Relaxed point defects in Ge2GaTe (P-3m1)

Each is one defect in a periodic cell, named by the atoms that it adds and removes. Nearby atoms may have rearranged, and its site needn't be the most stable one. Unless it was free, the lattice is the bulk crystal's, which may come from another functional.

Te in place of one Ga atom (Ga13Ge28Te15, charge -3), relaxed in r2SCAN+rVV10:
56
Lattice="8.0685 6.9875 0 -2.0171 10.4813 0 0 0 14.9689" pbc="T T T"
Ge 6.025 10.496 1.093
Ge 6.037 17.415 1.088
Ge 2.079 3.494 1.221
Ge 0.026 6.986 1.241
Ge 2.028 10.437 1.215
Ge 4.042 6.974 1.251
Ge 4.065 13.976 1.301
Ge 0.006 2.305 1.718
Ge -0.01 9.332 2.028
Ge 2.062 12.749 2.046
Ge 2.044 5.799 2.103
Ge 6.085 5.839 2.095
Ge 4.085 9.301 2.062
Ge 6.12 12.774 2.055
Te 7.292 8.903 4.121
Ga 6.23 6.239 4.529
Ga 4.488 9.295 4.51
Ga 0.066 9.45 4.472
Ga 2.058 12.752 4.476
Ga 6.256 12.839 4.507
Ga 2.058 5.831 4.562
Te 2.13 8.271 5.545
Te 4.176 4.628 5.565
Te 6.108 15.258 5.641
Te 4.21 11.681 5.652
Te 0.205 11.641 5.841
Te 0.111 4.933 5.996
Te 5.555 7.845 6.557
Te -0.054 2.253 9.212
Te 5.997 5.707 9.225
Te 2.022 5.751 9.195
Te -0.059 9.226 9.212
Te 3.929 9.293 9.242
Te 5.999 12.716 9.188
Te 1.951 12.763 9.174
Ga -0.004 4.603 10.461
Ga 4.015 4.559 10.53
Ga 1.96 8.068 10.498
Ga 5.978 8.078 10.46
Ga -0.028 11.576 10.476
Ga 3.959 11.619 10.491
Ga 6.007 15.028 10.488
Ge -0.001 4.63 12.891
Ge 4.038 4.618 12.942
Ge 2.002 8.104 12.915
Ge 6.016 8.109 12.883
Ge -0.008 11.607 12.901
Ge 3.982 11.645 12.895
Ge 6.037 15.057 12.9
Ge 6.024 10.463 13.629
Ge 6.045 17.391 13.635
Ge 2.033 3.454 13.735
Ge 2.019 10.429 13.728
Ge 0.015 6.938 13.754
Ge 4.032 6.942 13.759
Ge 4.046 13.935 13.802

Te in place of one Ga atom (Ga13Ge28Te15, charge -2, atomic moments summing to 0.6 μB), loosely relaxed in r2SCAN+rVV10:
56
Lattice="8.0685 6.9875 0 -2.0171 10.4813 0 0 0 14.9689" pbc="T T T"
Ge -2.005 10.417 1.087
Ge 6.074 10.487 1.115
Ge 2.113 3.516 1.188
Ge 0.031 6.965 1.232
Ge 2.065 10.429 1.243
Ge 4.056 6.963 1.255
Ge 4.094 13.983 1.289
Ge 0.076 2.295 1.704
Ge 0.014 9.306 2.011
Ge 2.086 12.762 2.009
Ge 2.05 5.801 2.108
Ge 6.103 5.844 2.099
Ge 4.143 9.284 2.069
Ge 6.128 12.766 2.076
Te 7.413 8.897 4.127
Ga 0.022 9.402 4.44
Ga 2.044 12.798 4.425
Ga 6.165 6.16 4.548
Ga 4.377 9.315 4.541
Ga 6.208 12.844 4.529
Ga 2.004 5.835 4.567
Te 4.107 4.629 5.61
Te 2.084 8.285 5.583
Te 0.057 11.698 5.692
Te 4.13 11.701 5.681
Te 6.08 15.252 5.675
Te 0.064 4.965 6.038
Te 5.535 7.878 6.477
Te -0.042 2.236 9.23
Te 6.006 5.715 9.214
Te 2.015 5.759 9.191
Te -0.038 9.238 9.208
Te 5.995 12.714 9.186
Te 1.956 12.75 9.192
Te 3.943 9.294 9.274
Ga -0.008 4.599 10.449
Ga 4.011 4.577 10.506
Ga 1.965 8.068 10.507
Ga 5.988 8.07 10.477
Ga -0.019 11.567 10.5
Ga 3.975 11.624 10.511
Ga 6.024 15.035 10.462
Ge 0.004 4.627 12.879
Ge 4.052 4.62 12.923
Ge 2.005 8.1 12.926
Ge 6.022 8.108 12.898
Ge 0.005 11.599 12.925
Ge 3.999 11.643 12.92
Ge 6.049 15.06 12.876
Ge 6.044 10.458 13.647
Ge 6.051 17.384 13.635
Ge 2.044 3.46 13.709
Ge 0.013 6.929 13.745
Ge 4.036 6.939 13.76
Ge 2.04 10.419 13.751
Ge 4.062 13.946 13.788

Te in place of one Ge atom (Ga14Ge27Te15, charge -2), relaxed in r2SCAN+rVV10:
56
Lattice="8.0685 6.9875 0 -2.0171 10.4813 0 0 0 14.9689" pbc="T T T"
Ge 6.033 16.959 1.06
Te 0.029 2.239 1.238
Ge 2.32 3.574 1.153
Ge 0.042 6.918 1.222
Ge 4.022 6.993 1.221
Ge 1.954 10.45 1.225
Ge 5.793 10.582 1.182
Ge 4.088 13.964 1.226
Ge 2.075 5.821 2.11
Ge 5.995 5.793 2.092
Ge 0.021 9.241 2.102
Ge 3.943 9.285 2.087
Ge 2.135 12.758 2.091
Ge 6.095 12.847 2.096
Ga 0.067 2.491 4.251
Ga 6.074 5.892 4.532
Ga 4.073 9.323 4.526
Ga 0.025 9.375 4.544
Ga 2.029 12.823 4.527
Ga 6.133 12.825 4.541
Ga 2.019 5.845 4.565
Te 4.08 4.681 5.785
Te 2.065 8.197 5.8
Te 6.097 8.212 5.764
Te 0.06 11.677 5.808
Te 4.086 11.676 5.758
Te 6.074 15.176 5.773
Te 0.049 4.785 5.928
Te 6.033 5.838 9.116
Te 1.946 12.808 9.114
Te 6.011 12.752 9.137
Te -0.055 2.314 9.222
Te 1.97 5.803 9.202
Te -0.023 9.307 9.177
Te 3.975 9.301 9.17
Ga 4.055 4.654 10.401
Ga 3.961 11.658 10.417
Ga 6.017 15.09 10.38
Ga -0.04 4.649 10.494
Ga 1.986 8.142 10.467
Ga 5.996 8.139 10.475
Ga -0.019 11.644 10.467
Ge 4.076 4.685 12.835
Ge 6.037 15.103 12.807
Ge -0.022 4.665 12.942
Ge 1.99 8.161 12.906
Ge 6.012 8.181 12.92
Ge -0.018 11.666 12.913
Ge 3.96 11.674 12.856
Ge 6.036 17.419 13.632
Ge 2.083 3.538 13.671
Ge -0.005 6.994 13.729
Ge 4.022 6.987 13.723
Ge 1.998 10.483 13.729
Ge 5.979 10.527 13.698
Ge 4.051 13.982 13.717

Te in place of one Ge atom (Ga14Ge27Te15, charge -4), loosely relaxed in r2SCAN+rVV10:
56
Lattice="8.0685 6.9875 0 -2.0171 10.4813 0 0 0 14.9689" pbc="T T T"
Ge 5.943 10.541 1.016
Ge -0.05 0.43 1.083
Ge -0.01 7.041 1.215
Ge 3.955 6.972 1.238
Ge 1.905 10.527 1.209
Ge 4.004 14.074 1.282
Ge 1.678 3.255 1.354
Ge -0.178 9.432 1.908
Ge 3.955 9.361 1.882
Ge 6.036 12.839 1.931
Ge 1.957 5.707 1.978
Ge 6.132 5.988 1.951
Ge 1.952 12.875 1.984
Te 7.364 9.573 3.137
Ga 4.658 9.429 4.242
Ga 0.078 9.375 4.344
Ga 2.069 5.89 4.418
Ga 6.161 5.955 4.423
Ga 6.271 12.726 4.389
Ga 2.142 12.8 4.411
Te 2.241 8.29 5.472
Ga 0.113 2.403 5.561
Te 4.127 4.674 5.626
Te 6.156 15.168 5.624
Te 4.22 11.674 5.664
Te 0.358 11.536 5.932
Te 0.174 5.033 6.126
Te 5.919 7.987 6.198
Te 6.028 5.732 9.122
Te 5.996 12.702 9.106
Te 1.94 12.807 9.108
Te -0.054 2.274 9.235
Te 2.051 5.791 9.211
Te -0.031 9.211 9.184
Te 3.944 9.296 9.174
Ga -0.004 4.656 10.438
Ga 5.954 8.064 10.43
Ga 0.005 11.576 10.429
Ga 6.005 15.01 10.411
Ga 4.06 4.585 10.516
Ga 2.001 8.105 10.503
Ga 3.96 11.643 10.451
Ge -0.044 11.603 12.841
Ge 6.021 15.046 12.822
Ge 0.033 4.624 12.867
Ge 4.001 4.583 12.943
Ge 6.043 8.05 12.853
Ge 1.999 8.126 12.924
Ge 3.999 11.62 12.895
Ge 6.074 10.424 13.566
Ge 6.068 17.331 13.65
Ge -0.009 6.943 13.713
Ge 4.023 6.927 13.741
Ge 1.987 10.464 13.717
Ge 1.997 3.411 13.799
Ge 4.04 13.936 13.77

Te in place of one Ge atom (Ga14Ge27Te15, charge +1, atomic moments summing to 0.6 μB), relaxed in r2SCAN+rVV10:
56
Lattice="8.0685 6.9875 0 -2.0171 10.4813 0 0 0 14.9689" pbc="T T T"
Ge 2.231 3.605 1.144
Ge 5.84 10.612 1.132
Ge 6.046 17.205 1.122
Ge 0.014 6.985 1.201
Ge 4.037 7.01 1.206
Ge 1.99 10.484 1.205
Ge 4.04 13.987 1.215
Te 0.009 2.335 2.085
Ge 6.016 5.811 2.069
Ge 2.049 5.871 2.07
Ge 0.042 9.293 2.074
Ge 3.997 9.31 2.057
Ge 2.081 12.78 2.069
Ge 6.078 12.868 2.059
Ga 2.06 5.879 4.502
Ga 6.08 5.861 4.501
Ga 0.012 9.357 4.504
Ga 4.038 9.384 4.484
Ga 2.049 12.863 4.497
Ga 6.073 12.854 4.489
Ga 0.039 2.381 4.809
Te 4.069 4.7 5.765
Te 0.041 4.793 5.834
Te 2.053 8.211 5.763
Te 6.006 8.176 5.811
Te 0.115 11.653 5.84
Te 4.076 11.7 5.76
Te 6.081 15.183 5.766
Te -0.034 2.278 9.231
Te 1.977 5.771 9.215
Te 6.011 5.773 9.199
Te -0.025 9.259 9.217
Te 4.003 9.264 9.208
Te 6.024 12.745 9.21
Te 1.973 12.772 9.196
Ga -0.021 4.61 10.487
Ga 4.009 4.613 10.47
Ga 2.002 8.101 10.476
Ga 6.023 8.095 10.478
Ga -0.016 11.594 10.472
Ga 3.994 11.601 10.458
Ga 6.019 15.085 10.458
Ge -0.019 4.67 12.918
Ge 4.032 4.661 12.902
Ge 6.013 8.147 12.91
Ge 1.999 8.153 12.903
Ge -0.007 11.635 12.905
Ge 3.994 11.654 12.891
Ge 6.025 15.119 12.891
Ge 2.022 3.486 13.675
Ge -0.001 6.993 13.717
Ge 4.019 6.978 13.723
Ge 2.017 10.467 13.722
Ge 6.034 10.483 13.67
Ge 4.03 13.965 13.727
Ge 6.043 17.455 13.661

Te in place of one Ge atom (Ga14Ge27Te15, charge -3, atomic moments summing to 0.6 μB), loosely relaxed in r2SCAN+rVV10:
56
Lattice="8.0685 6.9875 0 -2.0171 10.4813 0 0 0 14.9689" pbc="T T T"
Ge 5.84 10.618 1.047
Ge -0.017 0.337 1.055
Ge 0.03 7.019 1.224
Ge 3.983 6.975 1.227
Ge 1.899 10.517 1.191
Ge 4.007 14.064 1.271
Ge 1.733 3.268 1.361
Ge 6.144 5.961 1.933
Ge 3.916 9.349 1.904
Ge -0.153 9.397 1.901
Ge 2.001 5.699 1.98
Ge 1.977 12.851 1.98
Ge 6.051 12.884 1.962
Te 7.282 9.492 3.015
Ga 0.069 9.37 4.331
Ga 4.613 9.441 4.257
Ga 2.08 5.923 4.409
Ga 6.16 5.965 4.401
Ga 2.136 12.834 4.403
Ga 6.206 12.805 4.414
Ga 0.074 2.464 5.437
Te 2.219 8.318 5.502
Te 4.128 4.71 5.631
Te 6.145 15.203 5.648
Te 4.187 11.685 5.679
Te 0.285 11.583 5.854
Te 0.142 5.029 6.058
Te 5.976 8.017 6.164
Te 6.006 12.681 9.123
Te 1.987 12.783 9.145
Te -0.032 2.269 9.224
Te 6.034 5.744 9.166
Te 2.037 5.77 9.235
Te -0.034 9.222 9.188
Te 3.964 9.28 9.201
Ga 0.015 11.582 10.441
Ga 6.018 15 10.418
Ga -0.01 4.626 10.469
Ga 4.058 4.581 10.529
Ga 1.992 8.103 10.506
Ga 5.99 8.079 10.453
Ga 3.99 11.617 10.484
Ge -0.039 11.599 12.846
Ge 6.027 15.03 12.817
Ge 0.038 4.624 12.893
Ge 6.048 8.049 12.87
Ge 1.999 8.114 12.922
Ge 4.011 11.612 12.917
Ge 3.995 4.58 12.952
Ge 6.091 10.411 13.606
Ge 6.072 17.316 13.621
Ge -0.005 6.941 13.729
Ge 4.025 6.921 13.738
Ge 1.988 10.451 13.707
Ge 1.998 3.399 13.814
Ge 4.041 13.933 13.764

Te in place of one Ge atom (Ga32Ge63Te33, charge +2), relaxed in r2SCAN+rVV10:
128
Lattice="0 0 14.9689 16.137 0 0 8.0685 13.9751 0" pbc="T T T"
Ge 6.082 3.511 1.236
Ge 10.055 3.51 1.233
Ge 2.241 3.614 1.173
Ge 13.892 3.61 1.172
Ge 4.062 7.008 1.236
Ge 8.069 6.991 1.238
Ge 12.074 7.007 1.235
Ge 16.135 7.002 1.229
Ge 6.048 10.454 1.234
Ge 10.086 10.454 1.235
Ge 14.121 10.479 1.237
Ge 18.147 10.475 1.237
Ge 8.064 13.731 1.169
Ge 12.125 13.961 1.227
Ge 16.134 13.973 1.237
Ge 20.14 13.958 1.226
Ge 4.104 2.294 2.077
Ge 8.068 2.316 2.066
Ge 12.029 2.29 2.076
Te 16.137 2.335 2.089
Ge 6.058 5.827 2.063
Ge 10.078 5.826 2.063
Ge 14.105 5.886 2.072
Ge 18.166 5.888 2.075
Ge 8.067 9.31 2.062
Ge 12.109 9.32 2.063
Ge 16.133 9.318 2.062
Ge 20.162 9.32 2.064
Ge 10.142 12.77 2.071
Ge 14.131 12.797 2.061
Ge 18.135 12.794 2.06
Ge 22.124 12.77 2.071
Ga 4.072 2.345 4.5
Ga 8.064 2.326 4.492
Ga 12.054 2.342 4.498
Ga 6.06 5.822 4.49
Ga 10.068 5.822 4.489
Ga 14.073 5.829 4.496
Ga 18.19 5.831 4.498
Ga 8.064 9.295 4.488
Ga 12.093 9.304 4.489
Ga 16.131 9.307 4.489
Ga 20.172 9.303 4.49
Ga 10.082 12.759 4.495
Ga 14.119 12.796 4.488
Ga 18.142 12.794 4.487
Ga 22.179 12.757 4.495
Ga 16.131 2.319 4.78
Te 2.073 1.127 5.774
Te 10.071 1.148 5.768
Te 14.053 1.123 5.773
Te 6.056 1.15 5.769
Te 4.045 4.658 5.776
Te 8.065 4.651 5.767
Te 12.084 4.655 5.773
Te 16.133 4.715 5.775
Te 6.049 8.145 5.766
Te 10.081 8.146 5.765
Te 14.113 8.147 5.765
Te 18.151 8.149 5.767
Te 8.063 11.63 5.767
Te 12.105 11.633 5.766
Te 16.131 11.633 5.765
Te 20.157 11.632 5.767
Te 8.071 2.342 9.245
Te 6.055 5.837 9.249
Te 10.089 5.836 9.249
Te 12.107 9.328 9.249
Te 16.14 9.327 9.249
Te 20.174 9.326 9.247
Te 14.124 12.823 9.249
Te 18.155 12.822 9.244
Te 4.039 2.342 9.257
Te 12.104 2.342 9.254
Te 16.141 2.341 9.257
Te 14.127 5.836 9.259
Te 18.155 5.835 9.26
Te 8.073 9.328 9.25
Te 10.092 12.822 9.255
Te 22.189 12.82 9.255
Ga 2.024 1.177 10.512
Ga 6.062 1.176 10.516
Ga 10.083 1.174 10.512
Ga 14.12 1.176 10.509
Ga 4.042 4.676 10.513
Ga 8.073 4.672 10.513
Ga 12.104 4.676 10.51
Ga 16.141 4.671 10.523
Ga 6.054 8.168 10.515
Ga 10.092 8.168 10.516
Ga 14.125 8.172 10.52
Ga 18.157 8.172 10.518
Ga 8.073 11.657 10.511
Ga 12.113 11.657 10.518
Ga 16.141 11.659 10.516
Ga 20.167 11.655 10.513
Ge 2.041 1.159 12.943
Ge 6.062 1.17 12.943
Ge 10.079 1.168 12.939
Ge 14.098 1.156 12.939
Ge 4.062 4.677 12.943
Ge 8.071 4.667 12.941
Ge 12.082 4.675 12.94
Ge 6.057 8.157 12.943
Ge 10.083 8.156 12.943
Ge 14.118 8.162 12.946
Ge 18.159 8.161 12.945
Ge 8.07 11.632 12.942
Ge 12.108 11.644 12.944
Ge 16.139 11.65 12.943
Ge 20.168 11.642 12.941
Ge 16.139 4.68 12.953
Ge 16.138 0.005 13.697
Ge 2.027 3.497 13.701
Ge 10.079 3.491 13.749
Ge 14.114 3.493 13.699
Ge 16.138 7.004 13.748
Ge 22.183 10.481 13.75
Ge 12.122 13.968 13.746
Ge 20.153 13.965 13.744
Ge 6.063 3.491 13.751
Ge 8.07 6.989 13.753
Ge 12.102 6.997 13.751
Ge 20.175 7 13.752
Ge 10.092 10.481 13.751
Ge 14.125 10.484 13.754
Ge 18.151 10.483 13.753
Ge 16.138 13.972 13.753

One interstitial Ge atom (Ga32Ge65Te32, charge +2), relaxed in r2SCAN+rVV10:
129
Lattice="0 0 14.9689 16.137 0 0 8.0685 13.9751 0" pbc="T T T"
Ge 16.134 0 1.223
Ge 6.058 3.497 1.229
Ge 10.076 3.495 1.23
Ge 14.119 3.507 1.227
Ge 18.152 3.507 1.225
Ge 4.032 6.986 1.227
Ge 8.067 6.983 1.228
Ge 12.1 6.985 1.227
Ge 16.135 6.985 1.23
Ge 10.098 10.478 1.225
Ge 14.118 10.478 1.226
Ge 18.151 10.477 1.227
Ge 22.172 10.476 1.226
Ge 12.114 13.969 1.225
Ge 16.135 13.972 1.226
Ge 20.157 13.968 1.225
Ge 4.028 2.324 2.008
Ge 8.066 2.319 2.036
Ge 12.105 2.323 2.008
Ge 16.135 2.331 2.001
Ge 6.048 5.821 2.033
Ge 10.086 5.819 2.034
Ge 14.117 5.825 2.039
Ge 18.153 5.825 2.039
Ge 8.066 9.323 2.006
Ge 12.105 9.308 2.035
Ge 16.134 9.31 2.032
Ge 20.163 9.307 2.035
Ge 10.089 12.808 1.999
Ge 14.123 12.802 2.035
Ge 18.146 12.801 2.033
Ge 22.181 12.806 1.999
Ga 4.141 2.379 4.436
Ga 11.988 2.379 4.437
Ga 16.129 2.366 4.417
Ga 8.063 9.184 4.432
Ga 10.127 12.777 4.416
Ga 22.139 12.777 4.417
Ga 8.063 2.322 4.466
Ga 6.054 5.806 4.461
Ga 10.071 5.808 4.462
Ga 14.116 5.817 4.466
Ga 18.154 5.817 4.466
Ga 12.103 9.301 4.462
Ga 16.131 9.303 4.462
Ga 20.16 9.3 4.461
Ga 14.12 12.795 4.463
Ga 18.143 12.791 4.461
Te 2.021 1.162 5.664
Te 14.106 1.16 5.67
Te 8.062 4.649 5.745
Te 12.093 4.662 5.749
Te 16.135 4.657 5.745
Te 6.04 8.135 5.746
Te 10.087 8.137 5.748
Te 14.116 8.142 5.741
Te 18.148 8.144 5.739
Te 8.066 11.637 5.67
Te 12.104 11.63 5.744
Te 16.133 11.632 5.74
Te 20.161 11.63 5.742
Te 6.058 1.147 5.757
Te 10.07 1.145 5.751
Te 4.036 4.659 5.753
Ge 8.069 13.971 7.484
Te 4.045 2.345 9.227
Te 8.074 2.346 9.226
Te 12.102 2.346 9.226
Te 6.059 5.831 9.23
Te 10.09 5.832 9.225
Te 14.119 5.839 9.221
Te 18.166 5.84 9.222
Te 8.071 9.318 9.222
Te 12.113 9.314 9.22
Te 16.144 9.327 9.223
Te 20.17 9.316 9.214
Te 14.137 12.831 9.217
Te 18.149 12.83 9.21
Te 16.142 2.341 9.294
Te 10.099 12.815 9.299
Te 22.185 12.816 9.306
Ga 6.064 1.185 10.507
Ga 10.085 1.183 10.505
Ga 4.046 4.675 10.507
Ga 8.076 4.673 10.508
Ga 12.102 4.676 10.507
Ga 16.143 4.789 10.536
Ga 6.052 8.159 10.503
Ga 10.089 8.157 10.502
Ga 14.135 8.167 10.507
Ga 18.152 8.168 10.506
Ga 12.22 11.596 10.531
Ga 20.063 11.595 10.532
Ga 16.144 11.653 10.502
Ga 2.065 1.2 10.552
Ga 14.082 1.203 10.553
Ga 8.076 11.607 10.55
Ge 6.061 1.175 12.934
Ge 10.082 1.174 12.933
Ge 4.042 4.669 12.933
Ge 8.071 4.667 12.938
Ge 12.1 4.668 12.934
Ge 6.053 8.151 12.93
Ge 10.089 8.151 12.929
Ge 14.12 8.156 12.936
Ge 18.158 8.154 12.935
Ge 16.139 11.656 12.932
Ge 2.024 1.169 12.969
Ge 14.117 1.169 12.97
Ge 16.14 4.654 12.963
Ge 8.071 11.645 12.967
Ge 12.099 11.653 12.96
Ge 20.178 11.652 12.96
Ge 0.002 0 13.745
Ge 4.05 0.009 13.742
Ge 8.071 0.002 13.742
Ge 12.091 0.007 13.743
Ge 2.034 3.499 13.742
Ge 6.054 3.499 13.741
Ge 10.087 3.497 13.742
Ge 14.108 3.5 13.744
Ge 4.037 6.991 13.742
Ge 8.071 6.992 13.74
Ge 12.105 6.991 13.742
Ge 16.139 6.994 13.742
Ge 6.054 10.469 13.743
Ge 10.086 10.469 13.742
Ge 14.128 10.481 13.739
Ge 18.148 10.479 13.74

One interstitial Ga atom (Ga33Ge64Te32, charge +1), relaxed in r2SCAN+rVV10:
129
Lattice="0 0 14.9689 16.137 0 0 8.0685 13.9751 0" pbc="T T T"
Ge -0.001 -0.001 1.224
Ge 8.068 0.001 1.228
Ge 6.061 3.501 1.211
Ge 10.075 3.499 1.212
Ge 14.117 3.506 1.226
Ge 18.156 3.506 1.227
Ge 4.034 6.988 1.227
Ge 8.068 6.978 1.211
Ge 12.102 6.988 1.227
Ge 16.137 6.995 1.243
Ge 10.094 10.472 1.223
Ge 14.127 10.477 1.24
Ge 18.146 10.476 1.242
Ge 22.179 10.473 1.222
Ge 12.116 13.971 1.226
Ge 20.157 13.972 1.224
Ge 4.041 2.331 2
Ge 8.066 2.326 2.032
Ge 12.094 2.331 2
Ge 16.135 2.332 2.005
Ge 6.05 5.821 2.03
Ge 10.084 5.821 2.03
Ge 14.117 5.827 2.042
Ge 18.154 5.827 2.043
Ge 8.066 9.308 2.002
Ge 12.106 9.311 2.039
Ge 20.166 9.311 2.039
Ge 10.089 12.804 2.002
Ge 14.124 12.804 2.042
Ge 18.146 12.804 2.041
Ge 22.18 12.804 2.002
Ge 16.135 9.313 2.061
Ga 16.132 2.349 4.424
Ga 4.115 2.363 4.419
Ga 12.015 2.365 4.42
Ga 8.068 9.212 4.422
Ga 10.113 12.774 4.42
Ga 22.153 12.775 4.421
Ga 8.067 2.316 4.463
Ga 6.052 5.805 4.46
Ga 10.078 5.808 4.459
Ga 14.117 5.817 4.469
Ga 18.154 5.814 4.471
Ga 12.105 9.297 4.467
Ga 16.135 9.304 4.485
Ga 20.163 9.295 4.466
Ga 14.122 12.795 4.47
Ga 18.146 12.792 4.469
Te 2.048 1.169 5.647
Te 6.052 1.153 5.744
Te 10.078 1.151 5.743
Te 14.08 1.168 5.652
Te 4.037 4.649 5.742
Te 8.065 4.645 5.737
Te 16.133 4.648 5.742
Te 12.094 4.651 5.738
Te 6.048 8.134 5.736
Te 10.083 8.135 5.74
Te 8.065 11.602 5.66
Te 12.099 11.63 5.74
Te 20.166 11.628 5.738
Te 14.114 8.139 5.753
Te 18.153 8.138 5.752
Te 16.133 11.637 5.753
Ga 0 0 7.484
Te 4.04 2.346 9.23
Te 8.071 2.337 9.215
Te 12.107 2.345 9.229
Te 6.052 5.836 9.217
Te 10.092 5.836 9.216
Te 14.123 5.84 9.229
Te 18.157 5.841 9.233
Te 8.073 9.326 9.227
Te 12.113 9.324 9.23
Te 16.14 9.33 9.231
Te 20.168 9.325 9.227
Te 14.128 12.823 9.226
Te 18.153 12.821 9.224
Te 16.14 2.372 9.309
Te 10.125 12.807 9.316
Te 22.157 12.805 9.321
Ga 2.053 1.199 10.548
Ga 6.059 1.182 10.5
Ga 10.083 1.18 10.497
Ga 14.092 1.199 10.549
Ga 4.042 4.679 10.503
Ga 8.071 4.67 10.483
Ga 12.101 4.678 10.502
Ga 16.138 4.762 10.547
Ga 6.051 8.161 10.498
Ga 10.089 8.158 10.499
Ga 14.127 8.167 10.509
Ga 18.153 8.169 10.509
Ga 8.074 11.626 10.545
Ga 12.19 11.61 10.549
Ga 16.139 11.658 10.506
Ga 20.09 11.611 10.55
Ge 6.06 1.171 12.928
Ge 10.081 1.17 12.925
Ge 4.04 4.664 12.929
Ge 8.07 4.661 12.908
Ge 12.099 4.663 12.929
Ge 6.052 8.147 12.925
Ge 10.088 8.147 12.926
Ge 14.121 8.154 12.939
Ge 18.156 8.153 12.939
Ge 16.139 11.649 12.937
Ge 2.025 1.171 12.967
Ge 14.116 1.17 12.967
Ge 16.139 4.667 12.967
Ge 8.071 11.642 12.963
Ge 12.112 11.644 12.968
Ge 20.164 11.644 12.969
Ge 0.002 0 13.745
Ge 4.049 0.003 13.744
Ge 8.069 -0.001 13.741
Ge 12.09 0.003 13.743
Ge 2.026 3.502 13.746
Ge 6.06 3.499 13.727
Ge 10.078 3.497 13.728
Ge 14.111 3.502 13.745
Ge 4.035 6.986 13.742
Ge 8.069 6.979 13.726
Ge 12.103 6.986 13.741
Ge 6.05 10.468 13.741
Ge 10.089 10.468 13.742
Ge 16.137 6.996 13.758
Ge 14.13 10.476 13.756
Ge 18.145 10.474 13.759

Ge in place of one Ga atom (Ga31Ge65Te32, charge +1), relaxed in r2SCAN+rVV10:
128
Lattice="0 0 14.9689 16.137 0 0 8.0685 13.9751 0" pbc="T T T"
Ge 2.047 3.514 1.23
Ge 6.057 3.497 1.222
Ge 10.071 3.498 1.222
Ge 14.082 3.513 1.228
Ge 4.044 6.992 1.224
Ge 8.063 6.985 1.226
Ge 12.089 6.991 1.225
Ge 16.136 6.992 1.224
Ge 6.049 10.472 1.222
Ge 10.083 10.473 1.225
Ge 14.115 10.476 1.227
Ge 18.152 10.476 1.227
Ge 8.064 13.946 1.225
Ge 12.105 13.969 1.221
Ge 16.133 13.97 1.228
Ge 20.158 13.971 1.22
Ge 16.133 2.331 1.94
Ge 4.047 2.318 2.021
Ge 8.064 2.319 2.032
Ge 12.08 2.319 2.02
Ge 6.051 5.816 2.038
Ge 10.078 5.818 2.033
Ge 14.114 5.837 2.027
Ge 18.158 5.837 2.029
Ge 8.066 9.309 2.031
Ge 12.1 9.311 2.038
Ge 16.133 9.312 2.034
Ge 20.169 9.312 2.037
Ge 10.091 12.798 2.021
Ge 14.117 12.8 2.031
Ge 18.148 12.8 2.032
Ge 22.172 12.798 2.017
Ga 4.06 2.343 4.441
Ga 12.061 2.34 4.441
Ge 16.131 2.318 4.417
Ga 14.072 5.825 4.447
Ga 10.07 12.754 4.441
Ga 22.188 12.756 4.437
Ga 8.056 2.324 4.461
Ga 6.053 5.814 4.464
Ga 10.07 5.813 4.46
Ga 18.19 5.82 4.45
Ga 8.059 9.292 4.458
Ga 12.085 9.299 4.466
Ga 16.124 9.302 4.46
Ga 20.166 9.294 4.465
Ga 14.11 12.792 4.457
Ga 18.145 12.795 4.458
Te 6.037 1.147 5.739
Te 1.996 1.163 5.693
Te 10.081 1.153 5.736
Te 14.132 1.164 5.696
Te 4.039 4.648 5.746
Te 8.064 4.649 5.741
Te 12.089 4.647 5.741
Te 16.128 4.628 5.699
Te 6.046 8.142 5.741
Te 10.074 8.139 5.74
Te 14.113 8.138 5.743
Te 18.137 8.134 5.741
Te 8.06 11.626 5.738
Te 12.093 11.64 5.739
Te 16.131 11.634 5.733
Te 20.169 11.639 5.734
Te 4.039 2.341 9.238
Te 8.075 2.339 9.238
Te 12.109 2.34 9.24
Te 16.144 2.342 9.235
Te 6.055 5.835 9.242
Te 10.093 5.835 9.243
Te 14.13 5.836 9.24
Te 18.159 5.836 9.246
Te 8.076 9.332 9.244
Te 12.111 9.328 9.238
Te 16.143 9.329 9.243
Te 20.181 9.33 9.24
Te 10.093 12.828 9.243
Te 14.127 12.822 9.247
Te 18.161 12.823 9.243
Te 22.192 12.828 9.241
Ga 2.024 1.185 10.51
Ga 6.06 1.183 10.51
Ga 10.091 1.18 10.512
Ga 14.129 1.185 10.509
Ga 4.043 4.672 10.511
Ga 8.075 4.673 10.508
Ga 12.112 4.674 10.509
Ga 16.145 4.67 10.511
Ga 6.061 8.167 10.511
Ga 10.095 8.168 10.511
Ga 14.127 8.169 10.512
Ga 18.164 8.171 10.511
Ga 8.076 11.665 10.509
Ga 12.111 11.659 10.512
Ga 16.147 11.661 10.515
Ga 20.178 11.661 10.512
Ge 2.02 1.172 12.938
Ge 6.056 1.173 12.938
Ge 10.086 1.176 12.94
Ge 14.118 1.178 12.937
Ge 4.039 4.668 12.941
Ge 8.07 4.669 12.935
Ge 12.101 4.67 12.939
Ge 16.14 4.669 12.938
Ge 6.055 8.162 12.938
Ge 10.085 8.161 12.938
Ge 14.121 8.161 12.941
Ge 18.155 8.16 12.94
Ge 8.073 11.656 12.939
Ge 12.104 11.656 12.94
Ge 16.139 11.655 12.943
Ge 20.173 11.656 12.94
Ge 4.038 0.006 13.74
Ge 8.072 0.005 13.744
Ge 12.102 0.006 13.738
Ge 16.137 0.011 13.735
Ge 2.018 3.497 13.738
Ge 6.056 3.498 13.739
Ge 10.085 3.501 13.74
Ge 14.123 3.502 13.736
Ge 4.038 6.995 13.74
Ge 8.071 6.992 13.743
Ge 12.104 6.995 13.742
Ge 16.139 6.992 13.742
Ge 6.054 10.487 13.738
Ge 10.089 10.486 13.741
Ge 14.122 10.486 13.743
Ge 18.158 10.485 13.742
